Relaxed surfaces of Er3O3SeCl (P4/nmm)

Miller indices refer to the conventional cell with roughly a = 3.9 Å, c = 18.3 Å. A slab's termination, or an adsorbate's site, needn't be the most stable one. Unless it was free, the lattice is the bulk crystal's, which may come from another functional.

A (001) slab (2 Cl, 6 Er, 6 O and 2 Se atoms), relaxed in r2SCAN+rVV10:
16
Lattice="3.7716 0 0 0 3.7716 0 0 0 32.0668" pbc="T T F"
Cl 0.943 0.943 7.543
Er 2.829 2.829 9.005
O 2.829 0.943 10.119
O 0.943 2.829 10.119
Er 0.943 0.943 11.22
Se 2.829 2.829 13.077
Er 0.943 0.943 14.932
O 2.829 0.943 16.033
O 0.943 2.829 16.033
Er 2.829 2.829 17.135
Se 0.943 0.943 18.99
Er 2.829 2.829 20.846
O 2.829 0.943 21.948
O 0.943 2.829 21.948
Er 0.943 0.943 23.062
Cl 2.829 2.829 24.524
